Relaxed structures from a DFT study of gaseous Te(OEt)2; name: diethoxotellurium

They can include metastable forms and fragments. An ion may have rearranged or come apart. Learned potentials proposed many of the starting structures.

The neutral form of Te(OEt)2 (4 C, 10 H, 2 O and 1 Te atoms, singlet), relaxed in ωB97X-D3(BJ):
17
pbc="F F F"
Te 1.657 -0.606 1.374
C 0.286 1.949 -0.685
C 1.696 1.388 -0.736
O 1.729 -0.02 -0.471
H -0.147 1.832 0.321
H -0.364 1.425 -1.402
H 0.292 3.022 -0.94
H 2.351 1.921 -0.022
H 2.129 1.511 -1.743
C -1.386 -1.541 -0.22
C -1.056 -1.628 1.26
O -0.251 -0.526 1.698
H -1.899 -0.594 -0.446
H -0.47 -1.589 -0.83
H -2.046 -2.374 -0.513
H -1.975 -1.586 1.868
H -0.545 -2.581 1.487

The cation of Te(OEt)2 (4 C, 10 H, 2 O and 1 Te atoms, charge +1, doublet), relaxed in ωB97X-D3(BJ):
17
pbc="F F F"
Te 0.584 -0.977 -1.064
C 0.774 2.448 -0.972
C 1.861 1.589 -0.365
O 1.949 0.284 -1.035
H -0.227 2.02 -0.795
H 0.931 2.582 -2.052
H 0.791 3.441 -0.498
H 1.711 1.412 0.709
H 2.862 2.012 -0.522
C -1.598 -2.526 0.479
C -1.278 -1.23 1.191
O -0.133 -0.528 0.613
H -1.908 -2.355 -0.569
H -0.749 -3.23 0.512
H -2.448 -3.024 0.97
H -2.12 -0.522 1.157
H -1.001 -1.397 2.241

The anion of Te(OEt)2 (4 C, 10 H, 2 O and 1 Te atoms, charge -1, doublet), relaxed in ωB97X-D3(BJ):
17
pbc="F F F"
Te 0.456 0.891 -0.815
C 1.009 1.767 2.907
C -0.174 1.973 1.956
O 0.236 2.388 0.695
H 0.674 1.468 3.918
H 1.598 2.696 2.99
H 1.672 0.98 2.511
H -0.75 1.02 1.905
H -0.861 2.729 2.403
C -1.194 -2.134 -2.576
C 0.215 -1.887 -2.029
O 0.672 -0.608 -2.323
H -1.539 -3.165 -2.369
H -1.902 -1.428 -2.113
H -1.215 -1.968 -3.667
H 0.904 -2.649 -2.464
H 0.2 -2.072 -0.93
